Relaxed structures from a DFT study of an adlayer of iPr-amd on Si-terminated CoSi2(111)

They can include metastable forms and reference structures, such as a clean host or a free molecule. Learned potentials proposed many of the starting structures, and made any amorphous part.

A slab (C32Co48H68N8Si96), relaxed in rev-vdW-DF2 with the first 72 atoms held:
252
Lattice="13.1029 0 0 -6.5515 11.3475 0 0 0 32.5" pbc="T T F"
Si 4.368 0 6
Si 10.919 0 6
Si 1.092 1.891 6
Si 7.643 1.891 6
Si -2.184 3.783 6
Si 4.368 3.783 6
Si 1.092 5.674 6
Si 7.643 5.674 6
Si -2.184 7.565 6
Si 4.368 7.565 6
Si -5.46 9.456 6
Si 1.092 9.456 6
Co 2.184 0 6.772
Co 8.735 0 6.772
Co -1.092 1.891 6.772
Co 5.46 1.891 6.772
Co 2.184 3.783 6.772
Co 8.735 3.783 6.772
Co -1.092 5.674 6.772
Co 5.459 5.674 6.772
Co -4.368 7.565 6.772
Co 2.184 7.565 6.772
Co -1.092 9.456 6.772
Co 5.459 9.456 6.772
Si 0 0 7.544
Si 6.551 0 7.544
Si 3.276 1.891 7.544
Si 9.827 1.891 7.544
Si 0 3.783 7.544
Si 6.551 3.783 7.544
Si -3.276 5.674 7.544
Si 3.276 5.674 7.544
Si 0 7.565 7.544
Si 6.551 7.565 7.544
Si -3.276 9.456 7.544
Si 3.276 9.456 7.544
Si 2.184 0 9.088
Si 8.735 0 9.088
Si -1.092 1.891 9.088
Si 5.46 1.891 9.088
Si 2.184 3.783 9.088
Si 8.735 3.783 9.088
Si -1.092 5.674 9.088
Si 5.459 5.674 9.088
Si -4.368 7.565 9.088
Si 2.184 7.565 9.088
Si -1.092 9.456 9.088
Si 5.459 9.456 9.088
Co 0 0 9.861
Co 6.551 0 9.861
Co 3.276 1.891 9.861
Co 9.827 1.891 9.861
Co 0 3.783 9.861
Co 6.551 3.783 9.861
Co -3.276 5.674 9.861
Co 3.276 5.674 9.861
Co 0 7.565 9.861
Co 6.551 7.565 9.861
Co -3.276 9.456 9.861
Co 3.276 9.456 9.861
Si 4.368 0 10.633
Si 10.919 0 10.633
Si 1.092 1.891 10.633
Si 7.643 1.891 10.633
Si -2.184 3.783 10.633
Si 4.368 3.783 10.633
Si 1.092 5.674 10.633
Si 7.643 5.674 10.633
Si -2.184 7.565 10.633
Si 4.368 7.565 10.633
Si -5.46 9.456 10.633
Si 1.092 9.456 10.633
Si 3.286 1.901 12.18
Si 9.826 1.86 12.192
Si -0.001 3.781 12.179
Si 6.555 3.761 12.193
Si 3.269 5.66 12.181
Si 9.818 5.68 12.173
Si -0.017 7.577 12.191
Si 6.551 7.562 12.177
Si 3.27 9.449 12.178
Si -3.275 9.458 12.189
Si 0.001 11.346 12.18
Si 6.547 11.335 12.187
Co 4.376 0.008 12.942
Co 1.094 1.889 12.934
Co 4.38 3.788 12.95
Co 10.914 3.78 12.913
Co 1.079 5.675 12.929
Co 7.635 5.671 12.936
Co 4.361 7.551 12.917
Co -5.453 9.453 12.933
Co 7.644 1.867 12.958
Co -2.205 7.566 12.969
Co 1.095 9.471 12.961
Co 4.369 11.314 12.969
Si 2.191 0.012 13.696
Si 5.457 1.894 13.74
Si 12.009 1.886 13.662
Si 2.19 3.782 13.686
Si 8.737 3.774 13.669
Si -1.107 5.674 13.681
Si 5.468 5.671 13.733
Si 2.171 7.563 13.683
Si 8.717 7.554 13.74
Si 5.469 9.416 13.724
Si -1.098 9.457 13.685
Si 2.19 11.345 13.772
Si -2.187 3.785 15.219
Si 1.06 5.678 15.236
Si 4.329 7.511 15.195
Si -5.431 9.473 15.228
Si 4.355 0.044 15.272
Si 7.635 1.849 15.281
Si 1.137 1.916 15.265
Si 4.377 3.825 15.281
Si 7.674 5.658 15.256
Si -2.309 7.529 15.325
Si 1.079 9.479 15.271
Si 4.406 11.22 15.273
Co 12.017 1.825 15.93
Co 8.74 3.767 15.947
Co 2.195 0.047 15.993
Co 2.202 3.815 15.968
Co -1.159 5.681 15.968
Co 2.144 7.562 15.979
Co -1.139 9.454 15.955
Co 5.426 1.911 16.061
Co 5.522 5.797 16.083
Co 8.576 7.555 16.09
Co 5.545 9.253 16.076
Co 2.236 11.327 16.131
Si 9.872 1.956 16.54
Si -0.038 3.78 16.56
Si 6.544 3.834 16.587
Si -0.03 7.569 16.588
Si -3.314 9.468 16.61
Si 6.558 11.277 16.609
Si 6.549 0.013 16.73
Si 3.289 5.697 16.673
Si 3.326 9.318 16.703
Si 3.248 1.913 17.019
Si 9.759 5.601 17.002
Si 6.558 7.431 17.396
N 2.635 10.491 17.999
H 10.985 0.16 18.065
H 0.88 2.16 18.085
H -5.406 9.725 18.528
N 0.379 10.855 18.513
H 8.255 3.206 18.635
H 5.439 2.54 18.718
H -2.358 7.427 18.676
N 2.813 2.035 18.788
N -3.063 5.497 18.794
H -0.334 5.884 18.807
C 1.501 10.242 18.804
C 3.749 11.119 18.838
H 5.241 0.522 18.997
H -4.234 8.488 18.963
H 8.985 1.468 19.118
C 1.36 2.19 19.078
H 1.521 4.368 19.133
H 5.618 5.552 19.116
H 3.724 7.145 19.09
H 4.753 9.22 19.125
H -1.875 9.396 19.063
H 4.628 4.01 19.216
H 7.566 4.732 19.172
N 6.453 7.407 19.215
H 0.884 0.112 19.417
C -2.295 6.613 19.425
C -4.988 9.165 19.382
C 8.252 3.926 19.465
C -0.677 11.143 19.531
C 9.791 0.945 19.648
C 4.909 3.005 19.564
H 2.175 8.412 19.612
C 1.038 3.55 19.692
H -0.051 3.705 19.664
C 9.624 4.5 19.698
C -0.816 6.335 19.685
C 4.554 10.147 19.673
H -0.398 1.27 19.833
H 10.601 1.669 19.806
C 0.687 1.085 19.873
C 3.649 2.273 19.888
C 5.604 6.364 19.861
H -0.298 7.28 19.902
C -1.591 10.001 19.934
H 5.523 10.608 19.885
C 4.145 6.775 20.039
C 7.034 8.379 20.048
C 1.631 9.302 19.956
H -4.505 9.876 20.056
H 3.544 5.901 20.344
H 0.656 8.994 20.331
H 5.587 3.088 20.416
H 7.865 3.438 20.366
H -2.5 10.449 20.364
H 7.099 1.332 20.482
H -0.701 5.658 20.54
H 9.416 0.633 20.634
H 4.108 9.905 20.645
H 1.353 3.596 20.742
N 10.372 4.255 20.719
H 9.041 6.931 20.681
C -2.976 7.082 20.722
H -1.148 9.355 20.703
C 6.479 0.471 20.757
H 4.057 7.547 20.815
H 2.206 9.732 20.788
H 1.02 1.071 20.917
H -2.798 8.148 20.895
N 3.222 1.963 21.065
C 6.158 5.815 21.184
H 7.254 5.795 21.184
H 5.794 4.789 21.328
N 6.616 8.519 21.257
H 5.662 0.816 21.398
H 0.535 11.122 21.351
H 9.221 2.661 21.574
H -2.589 6.527 21.583
H 11.696 2.109 21.65
H -5.064 10.037 21.8
C 9.964 3.436 21.851
H 5.836 6.424 22.034
H 3.328 4.469 22.135
H 5.763 10.993 22.134
H 4.96 2.577 22.172
C 7.251 9.388 22.234
C 3.877 2.358 22.298
C 11.203 2.73 22.409
H 8.43 4.818 22.591
H -1.167 3.478 22.75
C 3.221 3.634 22.843
H 4.174 0.283 22.93
C 9.334 4.307 22.947
H -4.434 7.856 22.889
C 6.198 10.303 22.869
H 2.147 3.464 23.015
C 3.73 1.216 23.309
H 10.934 2.087 23.262
H 10.049 5.072 23.286
C 7.905 8.519 23.317
H 5.385 9.697 23.3
H 2.662 1.023 23.495
H 6.65 10.906 23.672
H 9.062 3.685 23.813
H 3.686 3.929 23.796
H 7.145 7.892 23.81
H -4.721 9.153 24.081
H 4.216 1.47 24.263

A slab (C32Co48H68N8Si96), relaxed in rev-vdW-DF2 with the first 72 atoms held:
252
Lattice="13.1029 0 0 -6.5515 11.3475 0 0 0 32.5" pbc="T T F"
Si 4.368 0 6
Si 10.919 0 6
Si 1.092 1.891 6
Si 7.643 1.891 6
Si -2.184 3.783 6
Si 4.368 3.783 6
Si 1.092 5.674 6
Si 7.643 5.674 6
Si -2.184 7.565 6
Si 4.368 7.565 6
Si -5.46 9.456 6
Si 1.092 9.456 6
Co 2.184 0 6.772
Co 8.735 0 6.772
Co -1.092 1.891 6.772
Co 5.46 1.891 6.772
Co 2.184 3.783 6.772
Co 8.735 3.783 6.772
Co -1.092 5.674 6.772
Co 5.459 5.674 6.772
Co -4.368 7.565 6.772
Co 2.184 7.565 6.772
Co -1.092 9.456 6.772
Co 5.459 9.456 6.772
Si 0 0 7.544
Si 6.551 0 7.544
Si 3.276 1.891 7.544
Si 9.827 1.891 7.544
Si 0 3.783 7.544
Si 6.551 3.783 7.544
Si -3.276 5.674 7.544
Si 3.276 5.674 7.544
Si 0 7.565 7.544
Si 6.551 7.565 7.544
Si -3.276 9.456 7.544
Si 3.276 9.456 7.544
Si 2.184 0 9.088
Si 8.735 0 9.088
Si -1.092 1.891 9.088
Si 5.46 1.891 9.088
Si 2.184 3.783 9.088
Si 8.735 3.783 9.088
Si -1.092 5.674 9.088
Si 5.459 5.674 9.088
Si -4.368 7.565 9.088
Si 2.184 7.565 9.088
Si -1.092 9.456 9.088
Si 5.459 9.456 9.088
Co 0 0 9.861
Co 6.551 0 9.861
Co 3.276 1.891 9.861
Co 9.827 1.891 9.861
Co 0 3.783 9.861
Co 6.551 3.783 9.861
Co -3.276 5.674 9.861
Co 3.276 5.674 9.861
Co 0 7.565 9.861
Co 6.551 7.565 9.861
Co -3.276 9.456 9.861
Co 3.276 9.456 9.861
Si 4.368 0 10.633
Si 10.919 0 10.633
Si 1.092 1.891 10.633
Si 7.643 1.891 10.633
Si -2.184 3.783 10.633
Si 4.368 3.783 10.633
Si 1.092 5.674 10.633
Si 7.643 5.674 10.633
Si -2.184 7.565 10.633
Si 4.368 7.565 10.633
Si -5.46 9.456 10.633
Si 1.092 9.456 10.633
Si 6.551 -0.001 12.18
Si 3.286 1.902 12.18
Si 9.826 1.86 12.192
Si -0.001 3.779 12.179
Si 6.554 3.764 12.193
Si 3.265 5.66 12.181
Si 9.82 5.68 12.174
Si -0.019 7.576 12.19
Si 6.551 7.56 12.177
Si 3.269 9.449 12.178
Si -3.274 9.458 12.189
Si 6.55 11.332 12.188
Co 4.375 0.008 12.942
Co 1.095 1.887 12.936
Co 4.379 3.792 12.949
Co 10.914 3.78 12.913
Co 1.075 5.673 12.93
Co 7.636 5.671 12.936
Co 4.358 7.55 12.915
Co -5.452 9.447 12.935
Co 7.642 1.87 12.956
Co -2.205 7.567 12.966
Co 1.093 9.47 12.959
Co 4.37 11.312 12.968
Si 2.19 0.008 13.695
Si 5.455 1.895 13.737
Si 12.008 1.885 13.659
Si 2.189 3.782 13.688
Si 8.738 3.774 13.671
Si -1.111 5.675 13.689
Si 5.47 5.674 13.732
Si 2.168 7.562 13.679
Si 8.721 7.55 13.747
Si 5.47 9.414 13.723
Si -1.1 9.457 13.692
Si 2.188 11.345 13.765
Si -2.184 3.785 15.219
Si 1.057 5.678 15.237
Si 4.323 7.51 15.188
Si -5.426 9.455 15.234
Si 4.354 0.044 15.273
Si 1.142 1.914 15.269
Si 7.632 1.854 15.279
Si 4.376 3.837 15.279
Si 7.679 5.66 15.256
Si -2.295 7.533 15.318
Si 1.077 9.479 15.268
Si 4.406 11.218 15.27
Co 12.021 1.821 15.926
Co 2.191 0.033 15.987
Co 2.203 3.817 15.971
Co 8.742 3.769 15.951
Co -1.162 5.678 15.982
Co 2.141 7.562 15.972
Co -1.133 9.46 15.966
Co 5.419 1.922 16.055
Co 5.527 5.812 16.084
Co 8.597 7.543 16.102
Co 5.544 9.246 16.076
Co 2.234 11.331 16.117
Si 9.877 1.954 16.533
Si -0.038 3.78 16.565
Si 6.541 3.841 16.585
Si -0.035 7.564 16.601
Si -3.307 9.462 16.621
Si 6.554 11.265 16.602
Si 6.546 0.032 16.728
Si 3.289 5.701 16.675
Si 3.33 9.315 16.696
Si 3.234 1.901 17.008
Si 9.77 5.588 17.036
Si 6.569 7.444 17.4
N 2.622 10.483 17.966
H 10.989 0.121 18.101
H 0.854 2.11 18.06
H -5.36 9.705 18.524
N 0.379 10.866 18.505
H 8.212 3.207 18.611
H 5.431 2.502 18.744
H -2.317 7.374 18.745
C 1.48 10.193 18.748
N 2.782 1.989 18.774
N -3.072 5.46 18.833
C 3.699 11.122 18.844
H -0.265 5.98 18.921
H 5.162 0.406 18.998
H 8.906 1.462 19.024
H -4.2 8.48 19.02
C 1.326 2.134 19.056
H 4.572 3.98 19.128
H 7.535 4.739 19.143
H 5.651 5.548 19.115
H 3.735 7.107 19.086
H -1.776 9.264 19.128
H 1.506 4.311 19.151
N 6.458 7.42 19.218
H 0.757 0.064 19.342
H 4.703 9.242 19.251
C 8.198 3.919 19.446
C -4.965 9.166 19.401
C 4.862 3.002 19.543
C -2.301 6.558 19.492
H 0.755 8.38 19.523
C -0.684 11.091 19.527
C 9.707 0.973 19.591
H -0.092 3.651 19.595
H 10.501 1.715 19.747
C 0.993 3.489 19.675
C 9.571 4.467 19.723
H 2.501 8.58 19.703
C 0.643 1.028 19.842
C -0.844 6.236 19.819
C 1.549 9.102 19.762
C 4.419 10.165 19.769
H -0.431 1.27 19.871
C 3.611 2.255 19.873
C 5.625 6.359 19.86
C 4.159 6.745 20.036
C -1.481 9.885 19.984
C 7.037 8.391 20.055
H -4.502 9.896 20.07
H 5.347 10.647 20.093
H 7.779 3.429 20.332
H 3.572 5.862 20.34
H -0.386 7.111 20.302
H 6.987 1.396 20.412
H 5.508 3.149 20.409
H -0.806 5.404 20.528
H -2.393 10.264 20.47
H 9.308 0.685 20.576
C 6.452 0.493 20.722
H 1.257 3.518 20.74
H 9.008 6.935 20.694
H -0.939 9.273 20.716
H 3.855 9.924 20.68
N 10.282 4.199 20.764
C -3.005 7.038 20.772
H 4.059 7.514 20.814
H 1.392 9.447 20.795
H 1.03 0.96 20.866
H -2.781 8.092 20.964
N 3.187 1.951 21.052
C 6.185 5.819 21.182
H 7.281 5.799 21.179
H 5.823 4.792 21.333
N 6.606 8.533 21.259
H 0.589 11.21 21.302
H 5.631 0.777 21.388
H 9.067 2.632 21.582
H -2.67 6.455 21.637
H 11.526 1.995 21.655
H -5.057 10.023 21.832
C 9.837 3.373 21.876
H 5.864 6.429 22.031
H 3.295 4.468 22.1
H 4.925 2.574 22.154
H 5.784 11.01 22.18
C 3.842 2.359 22.281
C 7.246 9.379 22.253
C 11.048 2.613 22.426
H 8.349 4.793 22.642
H -1.301 3.328 22.791
C 3.186 3.64 22.815
H 4.138 0.289 22.93
H -4.464 7.816 22.894
C 6.202 10.295 22.9
H 2.112 3.472 22.987
C 9.237 4.246 22.987
C 3.694 1.226 23.302
H 10.752 1.958 23.26
H 9.977 4.98 23.339
C 7.882 8.484 23.327
H 5.376 9.692 23.308
H 2.626 1.034 23.49
H 6.656 10.87 23.722
H 8.945 3.618 23.842
H 3.65 3.943 23.766
H 7.111 7.862 23.808
H -4.739 9.101 24.101
H 4.18 1.486 24.254

A slab (C40Co48H85N10Si96), relaxed in rev-vdW-DF2 with the first 72 atoms held:
279
Lattice="13.1029 0 0 -6.5515 11.3475 0 0 0 32.5" pbc="T T F"
Si 4.368 0 6
Si 10.919 0 6
Si 1.092 1.891 6
Si 7.643 1.891 6
Si -2.184 3.783 6
Si 4.368 3.783 6
Si 1.092 5.674 6
Si 7.643 5.674 6
Si -2.184 7.565 6
Si 4.368 7.565 6
Si -5.46 9.456 6
Si 1.092 9.456 6
Co 2.184 0 6.772
Co 8.735 0 6.772
Co -1.092 1.891 6.772
Co 5.46 1.891 6.772
Co 2.184 3.783 6.772
Co 8.735 3.783 6.772
Co -1.092 5.674 6.772
Co 5.459 5.674 6.772
Co -4.368 7.565 6.772
Co 2.184 7.565 6.772
Co -1.092 9.456 6.772
Co 5.459 9.456 6.772
Si 0 0 7.544
Si 6.551 0 7.544
Si 3.276 1.891 7.544
Si 9.827 1.891 7.544
Si 0 3.783 7.544
Si 6.551 3.783 7.544
Si -3.276 5.674 7.544
Si 3.276 5.674 7.544
Si 0 7.565 7.544
Si 6.551 7.565 7.544
Si -3.276 9.456 7.544
Si 3.276 9.456 7.544
Si 2.184 0 9.088
Si 8.735 0 9.088
Si -1.092 1.891 9.088
Si 5.46 1.891 9.088
Si 2.184 3.783 9.088
Si 8.735 3.783 9.088
Si -1.092 5.674 9.088
Si 5.459 5.674 9.088
Si -4.368 7.565 9.088
Si 2.184 7.565 9.088
Si -1.092 9.456 9.088
Si 5.459 9.456 9.088
Co 0 0 9.861
Co 6.551 0 9.861
Co 3.276 1.891 9.861
Co 9.827 1.891 9.861
Co 0 3.783 9.861
Co 6.551 3.783 9.861
Co -3.276 5.674 9.861
Co 3.276 5.674 9.861
Co 0 7.565 9.861
Co 6.551 7.565 9.861
Co -3.276 9.456 9.861
Co 3.276 9.456 9.861
Si 4.368 0 10.633
Si 10.919 0 10.633
Si 1.092 1.891 10.633
Si 7.643 1.891 10.633
Si -2.184 3.783 10.633
Si 4.368 3.783 10.633
Si 1.092 5.674 10.633
Si 7.643 5.674 10.633
Si -2.184 7.565 10.633
Si 4.368 7.565 10.633
Si -5.46 9.456 10.633
Si 1.092 9.456 10.633
Si 3.27 5.653 12.136
Si 6.514 0.01 12.163
Si 3.237 1.914 12.189
Si 9.857 1.854 12.186
Si 0.02 3.816 12.152
Si 6.543 3.808 12.178
Si -3.263 5.668 12.187
Si 6.576 7.53 12.161
Si -0.014 7.576 12.171
Si -3.289 9.411 12.195
Si 3.276 9.463 12.165
Si 6.509 11.334 12.198
Co 7.642 1.912 12.896
Co -2.136 3.786 12.927
Co 1.116 5.704 12.924
Co 4.382 7.511 12.861
Co 1.051 9.486 12.937
Co -2.218 11.344 12.942
Co 1.034 1.923 12.992
Co 4.354 3.808 12.982
Co 7.677 5.688 12.986
Co -2.165 7.53 12.989
Co 7.614 9.425 12.99
Co 4.351 11.268 13.189
Si 5.438 1.895 13.631
Si 2.198 7.634 13.628
Si -4.4 11.345 13.61
Si 8.672 0.027 13.677
Si 11.963 1.881 13.72
Si 2.173 3.804 13.739
Si 8.781 3.789 13.685
Si 5.521 5.647 13.723
Si -1.128 9.463 13.749
Si -1.046 5.65 13.756
Si -4.338 7.573 13.799
Si 5.469 9.319 13.766
Si 4.341 7.371 15.039
Si 7.565 1.97 15.139
Si 1.234 5.825 15.143
Si 4.225 0.012 15.233
Si -2.077 3.742 15.242
Si 1.073 9.571 15.241
Si 0.892 2.064 15.295
Si 4.307 3.894 15.292
Si 7.738 5.675 15.315
Si -2.1 7.475 15.285
Si 7.531 9.293 15.378
Si 4.055 10.528 15.437
Co 1.881 0.071 15.843
Co 10.995 1.381 15.78
Co 5.336 1.94 15.92
Co 8.67 0.15 16
Co 8.851 3.67 16.011
Co 2.295 7.761 15.984
Co -1.212 9.435 16.1
Co 1.953 3.929 16.167
Co -0.811 5.51 16.162
Co 5.559 5.795 16.175
Co -4.223 7.55 16.16
Co 5.36 8.832 16.285
Si 6.204 11.311 16.313
Si 6.532 0.103 16.525
Si 3.13 1.959 16.492
Si 0.104 7.553 16.513
Si 6.588 3.772 16.599
Si -3.133 5.569 16.687
Si 3.263 5.717 16.74
Si -3.42 9.709 16.786
Si 9.148 1.891 17.359
Si 6.914 7.369 17.411
H 11.481 2.468 17.531
Si 0.553 4.561 17.843
Si 3.805 7.807 17.816
N -0.661 10.336 17.852
H 1.125 9.307 18.136
H 1.37 1.146 18.401
H -1.133 7.797 18.468
H 5.359 10.288 18.484
C -1.365 2.488 18.605
N -2.844 10.812 18.59
C -1.584 11.115 18.587
H -0.324 2.152 18.671
H -3.284 7.692 18.774
C 0.239 9.519 18.759
H 5.033 1.881 18.859
H -5.142 9.308 18.905
H 6.594 1.072 18.974
H 2.399 2.791 19.003
H 7.2 3.189 18.972
H -1.466 3.522 18.959
H 6.229 5.022 18.957
H 3.119 5.364 19.032
H -5.599 10.891 18.954
H 11.017 0.549 19.08
C 1.473 0.454 19.245
C 5.542 0.985 19.249
N 9.434 1.921 19.171
H 4.294 4.039 19.197
H -2.872 5.811 19.169
C -0.441 8.233 19.203
H 3.125 10.22 19.217
N 7.264 7.425 19.266
C 10.857 1.568 19.44
H 3.351 1.29 19.459
H 0.316 7.491 19.492
N 3.447 8.17 19.525
C 5.242 9.935 19.516
C 2.941 0.281 19.576
N 1.004 4.168 19.607
H 5.035 6.126 19.57
H 5.82 9.016 19.592
H 9.919 4.178 19.737
C 3.419 4.517 19.657
C -3.556 8.162 19.725
C 8.098 8.566 19.706
C 2.311 3.523 19.82
C 5.927 5.565 19.862
H -2.902 9.017 19.854
C 3.798 9.624 19.858
H 1.322 11.085 19.876
C 7.466 3.093 20.035
C 0.7 10.2 20.026
H 0.952 0.885 20.108
C 9.973 5.223 20.058
H -1.038 8.433 20.101
C 8.544 2.086 20.24
H 5.655 10.678 20.204
H 5.478 0.977 20.341
H 7.836 4.072 20.349
N -0.824 5.267 20.325
C 6.965 6.522 20.266
H 9.005 5.549 20.43
H -3.402 7.471 20.542
H 6.566 2.864 20.616
C 0.124 4.46 20.639
H 3.688 4.919 20.637
H 1.282 9.443 20.557
H 5.689 4.859 20.655
H -0.148 10.449 20.677
H -0.647 1.643 20.81
C 3.142 7.494 20.769
C 11.363 1.709 20.871
H 3.668 2.444 21.035
H -5.527 10.268 20.983
C -3.268 11.21 21.035
C 2.647 2.833 21.145
C -2.037 5.358 21.109
N 1.932 7.261 21.085
C 7.672 9.184 21.065
H -3.038 10.149 21.138
N 8.723 1.446 21.344
H 11.111 2.697 21.27
H 5.217 7.761 21.272
C 3.541 10.036 21.316
H 3.21 11.081 21.318
H 4.149 0.417 21.416
H 1.997 2.009 21.437
N 7.54 6.598 21.429
H 6.712 8.817 21.426
H 11.014 0.963 21.579
H -1.518 7.432 21.605
H 2.456 0.08 21.716
C 4.309 7.345 21.706
H -2.17 4.484 21.777
H -4.697 8.947 21.843
H 2.737 9.486 21.805
H 4.499 6.295 21.949
H 4.45 9.939 21.926
H 0.323 2.775 22.049
H 2.701 3.55 21.969
C 0.232 3.861 22.031
C -2.026 6.572 22.055
H 6.188 0.564 22.226
H 0.584 6.277 22.228
H -3.04 6.873 22.342
H 8.672 4.351 22.405
C 1.464 6.895 22.433
H 7.436 2.671 22.534
H 6.233 5.245 22.466
H 0.257 8.722 22.475
C 8.009 1.727 22.578
H -0.662 4.125 22.605
H 1.081 4.274 22.573
C 7.125 5.894 22.623
H 4.103 7.867 22.646
C 7.023 0.612 22.937
H 0.975 10.983 22.938
H 2.9 5.292 22.987
H -1.477 6.313 22.976
C 0.922 8.151 23.134
C 8.248 5.007 23.172
C 2.334 6.114 23.443
H 6.019 7.628 23.443
H 9.8 2.617 23.477
H 1.738 8.809 23.471
H 9.06 5.624 23.578
C 9.057 1.837 23.697
C 6.796 6.914 23.732
H 9.591 0.879 23.797
H 6.603 0.79 23.938
H 7.862 4.384 23.992
H 3.046 6.752 23.982
H 7.703 7.488 23.975
H 0.349 7.852 24.025
H 1.661 5.677 24.199
H 6.466 6.389 24.642
H 8.581 2.072 24.661
